Relaxed structures: Cmc21 Cs2Se3(010) on Fd-3m Si(100)

2 cells of Cs2Se3(010) on 9 of Si(100), with [101] along [011]; the film is strained by +2.4% and −0.3% in the plane and −0.7% along its normal. The learned potential PET-MAD placed the film on the substrate, for up to three pairs of terminations. DFT then relaxed up to 6 Å on each side of the interface, with the rest of the substrate held and the rest of the film rigid, and the same atoms of each slab alone.

The interface (32 Cs, 18 H, 48 Se and 153 Si atoms), relaxed in r2SCAN+rVV10:
251
Lattice="11.5209 0 0 0 11.5209 0 0 0 60.48" pbc="T T F"
H 1.923 1.66 7.096
H 5.763 1.66 7.096
H 9.603 1.66 7.096
H 1.923 5.5 7.096
H 5.763 5.5 7.096
H 9.603 5.5 7.096
H 1.923 9.34 7.096
H 5.763 9.34 7.096
H 9.603 9.34 7.096
H 1.915 3.691 8.246
H 5.755 3.691 8.246
H 9.595 3.691 8.246
H 1.915 7.531 8.246
H 5.755 7.531 8.246
H 9.595 7.531 8.246
H 1.915 11.371 8.246
H 5.755 11.371 8.246
H 9.595 11.371 8.246
Si 1.92 2.223 8.47
Si 5.76 2.223 8.47
Si 9.601 2.223 8.47
Si 1.92 6.063 8.47
Si 5.76 6.063 8.47
Si 9.601 6.063 8.47
Si 1.92 9.904 8.47
Si 5.76 9.904 8.47
Si 9.601 9.904 8.47
Si 3.839 1.896 9.761
Si 7.679 1.896 9.761
Si 11.52 1.896 9.761
Si 3.839 5.736 9.761
Si 7.679 5.736 9.761
Si 11.52 5.736 9.761
Si 3.839 9.576 9.761
Si 7.679 9.576 9.761
Si 11.52 9.576 9.761
Si 0 3.818 11.118
Si 3.841 3.818 11.118
Si 7.681 3.818 11.118
Si 0 7.658 11.118
Si 3.841 7.658 11.118
Si 7.681 7.658 11.118
Si 0 11.498 11.118
Si 3.841 11.498 11.118
Si 7.681 11.498 11.118
Si 1.92 0.002 12.474
Si 5.76 0.002 12.474
Si 9.6 0.002 12.474
Si 1.92 3.842 12.474
Si 5.76 3.842 12.474
Si 9.6 3.842 12.474
Si 1.92 7.683 12.474
Si 5.76 7.683 12.474
Si 9.6 7.683 12.474
Si 1.92 1.92 13.828
Si 5.76 1.92 13.828
Si 9.601 1.92 13.828
Si 1.92 5.76 13.828
Si 5.76 5.76 13.828
Si 9.601 5.76 13.828
Si 1.92 9.601 13.828
Si 5.76 9.601 13.828
Si 9.601 9.601 13.828
Si 0 1.92 15.186
Si 3.84 1.92 15.186
Si 7.681 1.92 15.186
Si 0 5.76 15.186
Si 3.84 5.76 15.186
Si 7.681 5.76 15.186
Si 0 9.601 15.186
Si 3.84 9.601 15.186
Si 7.681 9.601 15.186
Si 0 0 16.544
Si 3.84 0 16.544
Si 7.681 0 16.544
Si 0 3.84 16.544
Si 3.84 3.84 16.544
Si 7.681 3.84 16.544
Si 0 7.681 16.544
Si 3.84 7.681 16.544
Si 7.681 7.681 16.544
Si 1.92 0 17.902
Si 5.76 0 17.902
Si 9.601 0 17.902
Si 1.92 3.84 17.902
Si 5.76 3.84 17.902
Si 9.601 3.84 17.902
Si 1.92 7.681 17.902
Si 5.76 7.681 17.902
Si 9.601 7.681 17.902
Si 1.92 1.92 19.259
Si 5.76 1.92 19.259
Si 9.601 1.92 19.259
Si 1.92 5.76 19.259
Si 5.76 5.76 19.259
Si 9.601 5.76 19.259
Si 1.92 9.601 19.259
Si 5.76 9.601 19.259
Si 9.601 9.601 19.259
Si 0 1.92 20.617
Si 3.84 1.92 20.617
Si 7.681 1.92 20.617
Si 0 5.76 20.617
Si 3.84 5.76 20.617
Si 7.681 5.76 20.617
Si 0 9.601 20.617
Si 3.84 9.601 20.617
Si 7.681 9.601 20.617
Si 0 0 21.975
Si 3.84 0 21.975
Si 7.681 0 21.975
Si 0 3.84 21.975
Si 3.84 3.84 21.975
Si 7.681 3.84 21.975
Si 0 7.681 21.975
Si 3.84 7.681 21.975
Si 7.681 7.681 21.975
Si 1.92 0 23.333
Si 5.76 0 23.333
Si 9.601 0 23.333
Si 1.92 3.84 23.333
Si 5.76 3.84 23.333
Si 9.601 3.84 23.333
Si 1.92 7.681 23.333
Si 5.76 7.681 23.333
Si 9.601 7.681 23.333
Si 1.92 1.92 24.69
Si 5.76 1.92 24.69
Si 9.601 1.92 24.69
Si 1.92 5.76 24.69
Si 5.76 5.76 24.69
Si 9.601 5.76 24.69
Si 1.92 9.601 24.69
Si 5.76 9.601 24.69
Si 9.601 9.601 24.69
Si 0.008 5.749 25.943
Si 0.019 1.874 25.972
Si 7.663 1.902 25.99
Si 7.664 5.763 25.974
Si 0.023 9.64 25.994
Si 7.667 9.616 25.991
Si 3.836 1.908 26.238
Si 3.837 5.762 26.213
Si 3.833 9.59 26.24
Si 0.021 3.813 27.203
Si 0.056 7.673 27.211
Si 7.632 0 27.337
Si 7.582 3.837 27.257
Si 7.607 7.685 27.266
Si 0.034 0.016 27.377
Si 3.848 3.855 27.694
Si 3.869 7.658 27.731
Si 3.828 11.498 27.753
Si 9.58 3.811 28.396
Si 9.611 7.645 28.387
Si 9.584 11.502 28.596
Si 1.645 3.861 28.866
Si 1.651 7.65 28.915
Si 5.985 3.909 28.964
Si 6.048 7.569 29.001
Si 5.981 11.483 29.018
Si 1.668 0.018 29.099
Si 9.646 5.72 29.676
Si 9.623 9.494 29.773
Si 9.484 1.994 29.85
Si 6.894 1.953 30.001
Si 0.637 5.727 29.995
Si 0.602 2.063 30.062
Si 0.813 9.492 30.192
Si 6.774 9.525 30.237
Si 6.96 5.7 30.295
Cs 3.589 0.607 32.227
Se 1.179 5.379 32.245
Se 1.719 8.892 32.195
Se 6.925 2.115 32.335
Se 9.291 2.862 32.314
Se 0.663 2.952 32.297
Se 6.237 9.496 32.427
Cs 4.526 6.332 32.5
Cs 9.449 11.028 32.703
Cs 9.093 7.078 32.845
Se 0.532 10.008 34.739
Se 6.413 4.293 34.765
Se 4.216 3.586 35.358
Se 1.434 0.539 35.623
Se 6.797 6.464 35.68
Se 9.921 9.343 35.761
Cs 9.37 1.477 36.044
Cs 4.993 0.073 36.086
Cs 3.201 7.201 36.095
Cs 10.299 5.885 36.642
Cs 1.83 2.962 38.112
Cs 7.59 8.723 38.112
Cs 6.308 4.245 38.383
Cs 0.547 10.006 38.383
Se 7.14 0.725 39.18
Se 9.836 3.393 39.173
Se 1.379 6.486 39.18
Se 4.075 9.153 39.173
Se 9.444 1.096 39.695
Se 3.683 6.857 39.695
Se 3.683 1.098 40.556
Se 9.443 6.858 40.556
Se 1.378 0.733 41.073
Se 4.073 3.394 41.079
Se 7.139 6.493 41.073
Se 9.834 9.155 41.079
Cs 0.547 4.245 41.871
Cs 6.308 10.006 41.871
Cs 7.59 2.963 42.136
Cs 1.829 8.724 42.136
Cs 10.47 0.082 43.814
Cs 4.71 5.842 43.814
Cs 3.428 1.365 44.085
Cs 9.188 7.126 44.085
Se 6.956 0.512 44.875
Se 10.02 3.606 44.882
Se 1.195 6.273 44.875
Se 4.259 9.366 44.882
Se 0.803 3.977 45.397
Se 6.564 9.737 45.397
Se 6.563 3.978 46.259
Se 0.803 9.739 46.259
Se 1.193 0.514 46.782
Se 4.258 3.613 46.776
Se 6.954 6.275 46.782
Se 10.019 9.374 46.776
Cs 9.188 1.365 47.573
Cs 3.427 7.125 47.573
Cs 4.71 0.083 47.838
Cs 10.47 5.843 47.838
Cs 1.847 2.942 49.502
Cs 7.608 8.702 49.502
Cs 6.287 4.255 49.748
Cs 0.526 10.015 49.748
Se 9.83 3.413 50.644
Se 4.069 9.174 50.644
Se 7.147 0.711 50.653
Se 1.387 6.471 50.653
Se 9.457 1.103 51.141
Se 3.696 6.863 51.141
Se 3.705 1.106 52.007
Se 9.466 6.867 52.007
Se 1.395 0.734 52.449
Se 7.156 6.494 52.449
Se 4.046 3.419 52.458
Se 9.807 9.179 52.458
Cs 0.665 4.1 53.292
Cs 6.426 9.861 53.292
Cs 7.431 3.106 53.397
Cs 1.671 8.866 53.397

The strained slab of Cmc21 Cs2Se3(010) alone (32 Cs and 48 Se atoms), relaxed in r2SCAN+rVV10:
80
Lattice="11.5209 0 0 0 11.5209 0 0 0 34.56" pbc="T T F"
Cs 10.284 0.133 6.916
Cs 4.524 5.897 6.917
Cs 3.473 1.18 7.021
Cs 9.233 6.94 7.022
Se 6.863 0.476 7.784
Se 9.962 3.557 7.789
Se 1.102 6.236 7.782
Se 4.203 9.319 7.793
Se 0.75 3.926 8.25
Se 6.511 9.688 8.254
Se 6.522 3.901 9.149
Se 0.764 9.663 9.149
Se 4.214 3.532 9.647
Se 9.977 9.292 9.649
Se 1.129 0.45 9.65
Se 6.889 6.21 9.652
Cs 9.107 1.311 10.496
Cs 3.343 7.068 10.496
Cs 10.434 5.749 10.748
Cs 4.673 11.514 10.748
Cs 1.769 2.898 12.415
Cs 7.53 8.659 12.415
Cs 6.247 4.182 12.686
Cs 0.487 9.942 12.686
Se 7.079 0.662 13.483
Se 9.775 3.329 13.476
Se 1.319 6.422 13.483
Se 4.015 9.089 13.476
Se 9.383 1.033 13.998
Se 3.623 6.793 13.998
Se 3.623 1.034 14.86
Se 9.383 6.795 14.86
Se 1.318 0.669 15.377
Se 4.013 3.331 15.382
Se 7.078 6.43 15.377
Se 9.773 9.091 15.382
Cs 0.487 4.181 16.174
Cs 6.247 9.942 16.174
Cs 7.529 2.9 16.439
Cs 1.769 8.66 16.439
Cs 10.41 0.018 18.117
Cs 4.649 5.779 18.117
Cs 3.367 1.302 18.388
Cs 9.127 7.062 18.388
Se 6.895 0.449 19.178
Se 9.96 3.542 19.185
Se 1.135 6.209 19.178
Se 4.199 9.302 19.185
Se 0.743 3.913 19.7
Se 6.503 9.673 19.7
Se 6.503 3.915 20.562
Se 0.742 9.675 20.562
Se 1.133 0.451 21.085
Se 4.198 3.55 21.079
Se 6.893 6.211 21.085
Se 9.959 9.31 21.079
Cs 9.127 1.301 21.876
Cs 3.367 7.062 21.876
Cs 4.649 0.019 22.141
Cs 10.41 5.78 22.141
Cs 1.787 2.878 23.805
Cs 7.547 8.638 23.805
Cs 6.227 4.191 24.052
Cs 0.466 9.951 24.052
Se 9.769 3.349 24.947
Se 4.009 9.11 24.947
Se 7.087 0.647 24.956
Se 1.326 6.407 24.956
Se 9.396 1.039 25.444
Se 3.636 6.799 25.444
Se 3.645 1.043 26.31
Se 9.405 6.803 26.31
Se 1.335 0.67 26.752
Se 3.986 3.355 26.761
Se 7.095 6.431 26.752
Se 9.746 9.116 26.761
Cs 0.605 4.037 27.596
Cs 6.365 9.797 27.596
Cs 7.371 3.042 27.7
Cs 1.61 8.802 27.7
